Relaxed crystal structures

LiCrF5 (P21/c), relaxed in r2SCAN+U:
{"group": "P2_1/n", "cell": {"a": 12.433, "b": 4.745, "c": 5.304, "beta": 104.53}, "sites": [["Cr", "4e", 0.1447, 0.2806, 0.295], ["Li", "4e", 0.1352, 0.7758, 0.7724], ["F", "4e", 0.0137, 0.1081, 0.2537], ["F", "4e", 0.1124, 0.4189, 0.9775], ["F", "4e", 0.1009, 0.573, 0.4441], ["F", "4e", 0.2941, 0.4564, 0.3578], ["F", "4e", 0.2028, 0.1065, 0.6029]]}

BaCr2F12 (R-3), relaxed in r2SCAN+U:
{"group": "R-3", "cell": {"a": 7.285, "c": 14.153}, "sites": [["Ba", "3a", 0, 0, 0], ["Cr", "6c", 0, 0, 0.2514], ["F", "18f", 0.227, 0.1559, 0.3212], ["F", "18f", 0.0573, 0.2174, 0.1768]]}

ZnCr2F12 (R-3), relaxed in r2SCAN+U:
{"group": "R-3", "cell": {"a": 4.932, "c": 26.565}, "sites": [["Zn", "3a", 0, 0, 0], ["Cr", "6c", 0, 0, 0.247], ["F", "18f", 0.31, 0.2796, 0.2896], ["F", "18f", 0.0202, 0.3042, 0.2132]]}

CsCr2F11 (I222), relaxed in r2SCAN+U:
{"group": "I222", "cell": {"a": 5.626, "b": 6.168, "c": 13.637}, "sites": [["Cs", "2a", 0, 0, 0], ["Cr", "4i", 0, 0, 0.3572], ["F", "2c", 0, 0, 0.5], ["F", "4i", 0, 0, 0.2314], ["F", "8k", 0.1365, 0.2581, 0.3609], ["F", "8k", 0.2262, 0.3784, 0.1276]]}

LiCrF5 (C2/c), relaxed in r2SCAN+U:
{"group": "C2/c", "cell": {"a": 6.637, "b": 8.663, "c": 7.18, "beta": 111.3}, "sites": [["Li", "4e", 0, 0.1711, 0.25], ["Cr", "4b", 0, 0.5, 0], ["F", "4e", 0, 0.5748, 0.25], ["F", "8f", 0.0953, 0.3151, 0.1064], ["F", "8f", 0.2741, 0.5642, 0.0639]]}
